Relaxed structures from a DFT study of amorphous Ni2Si; melt-quenched

They can include metastable forms, forms that only their symmetry keeps from distorting, and reference structures, such as a clean host or a free molecule. Many lattices were held, and may come from another functional. Learned potentials proposed many of the starting structures, and made any amorphous part.

A cell of the glass (94 Ni and 47 Si atoms), relaxed in PBEsol with its volume free:
141
Lattice="11.5725 0 0 0 11.5725 0 0 0 11.5725" pbc="T T T"
Ni 3.089 2.115 0.108
Ni 5.173 5.592 0.333
Ni 8.757 0.469 0.453
Si 7.775 2.653 0.502
Ni 11.074 4.74 0.51
Ni 7.763 5.976 0.467
Si 0.331 10.025 0.638
Ni 2.202 11.448 0.709
Si 3.089 6.316 0.789
Ni 5.687 10.217 0.807
Ni 10.04 2.541 0.929
Ni 7.285 8.285 1.057
Ni 2.006 8.497 1.133
Ni 9.72 9.635 1.118
Ni 5.605 3.078 1.181
Si 0.556 6.633 1.357
Ni 9.888 6.838 1.366
Ni 1.787 4.431 1.645
Si 10.746 0.211 1.816
Ni 4.428 0.795 1.763
Si 6.709 0.867 1.812
Ni 0.912 1.904 1.786
Si 9.261 4.656 1.873
Ni 4.546 7.992 1.911
Si 3.471 10.12 1.973
Si 6.355 4.982 2.215
Ni 7.722 10.447 2.341
Si 3.201 2.748 2.388
Ni 4.071 4.869 2.563
Ni 11.379 8.396 2.649
Ni 7.681 3.125 2.72
Ni 1.148 10.517 2.708
Ni 2.327 6.624 2.818
Si 8.943 8.34 2.763
Ni 9.019 1.08 2.903
Ni 11.408 5.169 3.017
Ni 8.057 6.225 3.022
Si 10.677 2.74 3.13
Ni 5.362 10.374 3.118
Ni 2.405 0.895 3.424
Ni 5.321 2.818 3.527
Ni 6.81 8.438 3.466
Si 1.961 8.606 3.638
Ni 9.897 10.287 3.606
Ni 11.464 0.659 3.94
Ni 5.559 6.478 3.864
Ni 6.863 0.613 4.014
Ni 1.205 3.05 3.968
Si 4.494 0.752 4.144
Ni 9.385 4.314 4.128
Si 2.218 4.996 4.319
Si 4.692 8.605 4.412
Ni 3.14 10.342 4.415
Ni 0.69 6.992 4.659
Si 4.69 4.696 4.812
Si 10.409 8.373 4.796
Si 7.568 10.141 4.769
Ni 6.976 4.464 4.863
Ni 8.35 2.291 5
Si 7.492 6.758 5.115
Ni 3.304 6.956 5.087
Ni 0.614 9.809 5.086
Si 9.497 0.457 5.151
Ni 3.457 2.601 5.192
Si 11.482 4.599 5.247
Si 1.44 1.231 5.459
Si 6.214 2.124 5.522
Ni 9.978 6.246 5.464
Ni 5.387 10.796 5.506
Ni 10.828 2.396 5.612
Ni 6.361 8.572 6.032
Ni 9.431 10.009 6.043
Si 9.259 3.785 6.358
Ni 11.308 0.094 6.536
Ni 3.193 4.892 6.457
Si 1.804 8.023 6.452
Si 3.269 11.206 6.487
Ni 7.447 0.261 6.631
Ni 1.347 3.328 6.562
Ni 5.523 6.167 6.611
Ni 8.72 7.867 6.639
Ni 3.881 9.04 6.584
Ni 5.324 3.718 6.769
Ni 0.947 5.905 6.806
Ni 11.177 8.273 6.941
Ni 8.019 5.535 6.969
Ni 4.874 1.165 7.078
Ni 7.449 2.747 7.36
Ni 1.534 10.026 7.488
Si 3.395 2.892 7.558
Ni 2.044 1.048 7.67
Ni 9.471 1.474 7.728
Ni 3.427 6.884 7.728
Si 5.595 10.465 7.673
Si 10.197 6.249 7.817
Si 11.485 2.393 7.978
Si 6.929 7.446 7.98
Ni 7.649 9.643 7.961
Si 9.642 10.727 8.11
Ni 9.288 4.136 8.548
Si 6.671 4.53 8.457
Ni 0.145 4.673 8.69
Si 6.36 1.261 8.79
Si 2.24 5.278 8.8
Ni 5.009 8.538 8.845
Ni 3.554 10.794 8.838
Ni 0.061 0.142 8.906
Ni 4.343 4.498 8.89
Ni 0.949 7.251 8.86
Ni 9.533 8.245 8.916
Si 2.764 8.671 9.015
Si 11.507 9.275 8.968
Ni 1.812 2.917 9.291
Ni 4.108 1.648 9.396
Ni 8.134 6.146 9.494
Ni 5.727 6.323 9.541
Ni 8.016 11.498 9.487
Ni 8.124 2.392 9.826
Ni 5.866 10.545 9.939
Si 2.031 0.721 10.034
Si 9.869 1.014 10.046
Ni 10.817 3.011 10.143
Ni 10.437 6.155 10.114
Ni 7.201 8.387 10.081
Ni 3.47 6.843 10.206
Ni 1.488 10.104 10.276
Ni 10.091 10.299 10.417
Si 4.817 3.296 10.721
Ni 6.816 4.278 10.69
Si 9.144 4.432 10.852
Ni 1.171 6.02 10.883
Ni 2.956 4.471 10.959
Ni 6.122 1.246 11.097
Si 9.095 7.832 11.107
Ni 11.397 8.129 11.134
Ni 3.713 9.309 11.117
Si 4.189 11.545 11.12
Ni 0.08 0.784 11.342
Si 5.411 7.828 11.301
Si 7.754 10.173 11.375
Si 1.016 3.161 11.471

A cell of the glass (94 Ni and 47 Si atoms), relaxed in PBEsol with its volume free:
141
Lattice="11.5515 0 0 0 11.5515 0 0 0 11.5515" pbc="T T T"
Ni 7.983 4.108 0.035
Si 2.829 1.604 0.088
Ni 10.527 3.16 0.144
Ni 1.902 6.971 0.302
Si 5.712 3.833 0.419
Ni 9.9 8.847 0.442
Ni 4.082 5.413 0.523
Ni 6.863 11.126 0.506
Ni 6.672 6.022 0.739
Si 4.981 7.592 0.731
Ni 7.243 8.644 0.698
Si 10.719 11.04 0.725
Ni 2.162 3.708 0.839
Si 4.699 10.499 0.789
Ni 3.024 9.014 0.898
Ni 0.687 1.541 0.977
Ni 9.201 1.16 1.11
Ni 9.947 5.385 1.27
Ni 4.24 2.558 1.665
Ni 11.353 7.442 1.653
Si 9.159 3.246 1.918
Si 8.601 7.138 1.909
Ni 8.63 10.238 1.893
Ni 2.845 0.119 1.972
Ni 6.863 2.665 2.019
Si 0.181 3.914 1.974
Ni 0.682 9.969 2.106
Ni 5.394 0.255 2.354
Si 3.345 4.55 2.528
Ni 3.753 6.854 2.479
Si 1.803 7.967 2.47
Si 7.605 0.577 2.603
Ni 5.551 4.948 2.648
Ni 7.968 4.996 2.624
Ni 1.37 5.711 2.613
Si 6.567 9.762 2.647
Ni 6.337 7.4 2.734
Si 10.28 9.058 2.938
Ni 4.387 9.261 2.909
Si 0.769 0.572 3.009
Ni 1.93 2.639 3.083
Ni 10.155 11.448 3.167
Ni 10.856 2.315 3.334
Si 4.017 1.401 3.623
Ni 10.508 6.306 3.603
Si 2.32 10.145 3.727
Ni 8.261 8.508 3.796
Ni 8.476 2.174 3.972
Si 9.617 4.198 4.141
Si 6.729 3.637 4.156
Ni 4.397 3.436 4.263
Ni 6.183 1.345 4.414
Ni 0.447 8.663 4.39
Ni 0.433 4.288 4.513
Si 4.954 7.153 4.462
Ni 2.848 7.984 4.52
Ni 7.845 10.948 4.486
Ni 3.03 5.47 4.567
Ni 2.233 0.767 4.721
Ni 8.096 6.273 4.682
Ni 4.359 10.982 4.683
Ni 6.094 9.203 4.839
Si 0.966 6.498 4.953
Ni 0.207 11.097 5.003
Si 9.91 0.977 5.189
Ni 9.824 9.767 5.157
Si 2.246 3.143 5.312
Ni 5.834 5.305 5.289
Si 10.004 7.572 5.429
Ni 0.391 1.926 5.898
Ni 10.121 5.356 5.919
Ni 8.143 3.977 5.958
Ni 2.261 10.203 5.956
Ni 3.99 1.716 6.127
Si 6.11 11.261 6.107
Si 4.23 9.013 6.156
Ni 7.899 1.087 6.339
Ni 5.981 2.977 6.281
Si 7.886 9.158 6.318
Si 4.107 4.356 6.395
Ni 6.415 7.359 6.432
Ni 3.979 6.683 6.612
Ni 1.843 5.218 6.703
Ni 1.832 8.016 6.65
Si 11.518 3.928 6.936
Si 2.098 0.674 7.027
Si 8.253 6.114 6.992
Si 0.291 9.727 6.981
Ni 10.217 11.324 6.997
Ni 11.486 6.769 7.152
Ni 9.86 2.268 7.256
Ni 4.076 11.042 7.303
Ni 9.919 8.719 7.432
Ni 2.118 2.954 7.698
Ni 6.326 4.935 7.747
Ni 5.823 1.115 7.868
Si 7.613 2.763 7.854
Ni 5.982 9.533 7.865
Ni 9.419 4.466 8.176
Si 4.464 2.83 8.318
Ni 3.663 8.614 8.294
Ni 8.281 10.318 8.289
Ni 0.353 1.123 8.367
Si 2.13 6.727 8.436
Si 5.351 7.016 8.434
Ni 3.691 4.986 8.533
Ni 7.769 7.834 8.464
Ni 1.851 10.436 8.586
Si 9.329 0.639 8.845
Ni 9.951 6.69 8.941
Ni 0.472 5.051 8.971
Ni 0.493 8.301 8.964
Ni 3.107 1.151 9.16
Si 10.948 2.989 9.243
Ni 10.921 10.502 9.245
Si 4.872 11.161 9.396
Si 7.686 5.566 9.554
Ni 7.097 0.451 9.686
Ni 6.316 2.944 9.713
Si 9.52 8.78 9.735
Ni 8.779 2.615 9.797
Ni 5.565 5.189 10.102
Ni 3.783 6.896 10.144
Si 7.018 9.659 10.1
Ni 1.357 2.811 10.231
Si 2.442 8.712 10.218
Si 1.086 0.222 10.33
Ni 6.364 7.437 10.373
Ni 3.918 3.297 10.505
Si 2.391 5.026 10.478
Si 9.914 4.966 10.46
Ni 4.767 9.165 10.501
Ni 10.663 1.093 10.61
Ni 8.928 10.779 10.812
Si 11.274 7.231 10.898
Ni 3.042 10.924 10.885
Ni 8.732 6.894 11.087
Ni 5.073 1.124 11.216
Ni 0.647 9.477 11.245
Si 7.354 1.784 11.454
Ni 0.396 5.133 11.489

A cell of the glass (94 Ni and 47 Si atoms), relaxed in PBEsol with its volume free:
141
Lattice="11.5557 0 0 0 11.5557 0 0 0 11.5557" pbc="T T T"
Si 3.68 5.104 0.112
Ni 9.721 10.725 0.084
Ni 11.078 1.876 0.227
Ni 2.926 2.927 0.217
Ni 7.517 9.179 0.238
Ni 0.661 11.386 0.319
Ni 1.84 9.304 0.536
Ni 7.044 2.701 0.723
Ni 4.936 0.966 0.771
Ni 8.113 5.024 0.841
Ni 10.229 6.26 0.9
Si 0.989 6.045 0.984
Si 6.87 7.03 1.034
Si 4.057 8.665 1.068
Si 2.846 11.404 1.052
Ni 9.029 1.286 1.303
Ni 11.113 9.145 1.306
Ni 4.889 3.703 1.473
Si 1.14 2.756 1.601
Si 9.7 3.511 1.6
Ni 4.73 6.467 1.571
Ni 5.724 10.231 1.921
Si 6.966 0.735 1.992
Ni 8.883 7.917 1.995
Si 10.621 11.385 1.985
Ni 2.629 4.707 2.108
Ni 2.346 7.422 2.079
Ni 8.395 10.496 2.257
Ni 3.19 1.852 2.386
Si 7.043 4.144 2.56
Ni 11.507 4.563 2.552
Ni 1.232 0.061 2.722
Ni 3.117 9.912 2.725
Ni 11.299 7.181 2.841
Ni 10.96 1.975 2.963
Si 4.481 0.159 3.115
Si 7.087 8.818 3.099
Si 1.038 9.047 3.078
Ni 5.782 2.225 3.197
Ni 9.14 5.247 3.156
Ni 7.023 6.497 3.166
Ni 4.895 8.313 3.331
Ni 8.424 2.412 3.395
Ni 5.205 4.82 3.594
Si 3.686 6.386 3.567
Ni 10.485 9.815 3.662
Ni 1.616 3.14 3.781
Ni 1.54 5.945 3.925
Si 8.865 0.128 4.138
Si 3.815 3.242 4.108
Ni 6.494 11.296 4.085
Si 9.414 7.557 4.181
Si 10.217 3.629 4.444
Si 11.374 0.33 4.58
Si 2.283 1.031 4.557
Ni 2.586 8.122 4.593
Ni 8.292 9.618 4.825
Ni 10.96 5.751 4.853
Ni 1.441 10.392 4.944
Ni 4.155 10.256 4.963
Si 6.924 1.809 5.122
Ni 0.099 8.211 5.13
Ni 4.592 1.238 5.166
Si 6.601 5.392 5.179
Ni 6.926 7.68 5.313
Ni 8.167 3.61 5.544
Ni 3.483 5.2 5.461
Si 4.639 7.903 5.529
Ni 0.36 2.301 5.595
Si 1.24 4.448 5.607
Ni 9.613 1.614 5.664
Ni 8.733 5.94 5.687
Ni 5.359 3.55 5.837
Si 6.201 9.842 5.923
Ni 10.182 10.672 6.043
Ni 2.746 2.7 6.167
Ni 7.726 0.031 6.261
Ni 1.272 6.519 6.41
Ni 9.561 8.237 6.403
Ni 2.83 0.164 6.577
Si 1.811 8.83 6.603
Ni 10.512 4.015 6.72
Si 10.635 6.328 7.026
Ni 3.424 7.086 7.237
Ni 5.302 11.528 7.171
Si 11.227 0.89 7.282
Ni 6.734 2.061 7.349
Ni 7.034 4.734 7.321
Ni 3.847 9.53 7.31
Si 4.797 5.243 7.385
Si 7.805 7.012 7.43
Si 4.423 2.085 7.526
Ni 5.765 8.012 7.469
Ni 7.799 9.446 7.524
Ni 2.49 4.744 7.696
Ni 0.823 10.519 7.708
Si 8.716 3.07 7.797
Si 0.948 3.16 7.761
Ni 0.087 8.076 7.928
Ni 9.118 0.859 8.118
Si 10.158 9.857 8.125
Ni 9.089 5.277 8.374
Si 7.082 0.105 8.585
Ni 1.566 1.165 8.581
Si 3.523 11.321 8.663
Ni 0.014 5.068 8.755
Ni 5.543 3.685 8.908
Si 1.787 6.515 8.898
Ni 9.47 7.744 8.989
Ni 2.093 8.719 8.969
Ni 10.731 2.602 9.113
Ni 6.294 6.27 9.068
Ni 5.66 9.953 9.089
Si 4.22 7.937 9.159
Ni 3.243 2.921 9.282
Ni 3.978 5.639 9.475
Si 7.249 8.408 9.511
Ni 11.038 0.121 9.562
Ni 5.225 0.978 9.618
Ni 7.404 2.181 9.739
Ni 8.57 10.314 9.651
Si 7.508 4.469 9.949
Si 1.504 10.638 9.993
Ni 11.258 9.304 10.11
Si 1.172 2.552 10.394
Ni 1.855 4.841 10.435
Si 10.008 5.551 10.359
Si 9.249 1.087 10.474
Ni 3.624 9.786 10.483
Ni 2.928 0.789 10.623
Ni 0.286 6.975 10.57
Ni 8.084 6.743 10.739
Si 5.147 2.86 10.938
Ni 9.179 3.336 10.962
Ni 5.484 7.924 10.985
Ni 2.894 7.242 11.089
Ni 7.305 0.245 11.346
Ni 5.897 5.247 11.257
Si 9.673 8.313 11.321
Si 5.563 10.48 11.264
Ni 11.398 4.237 11.554
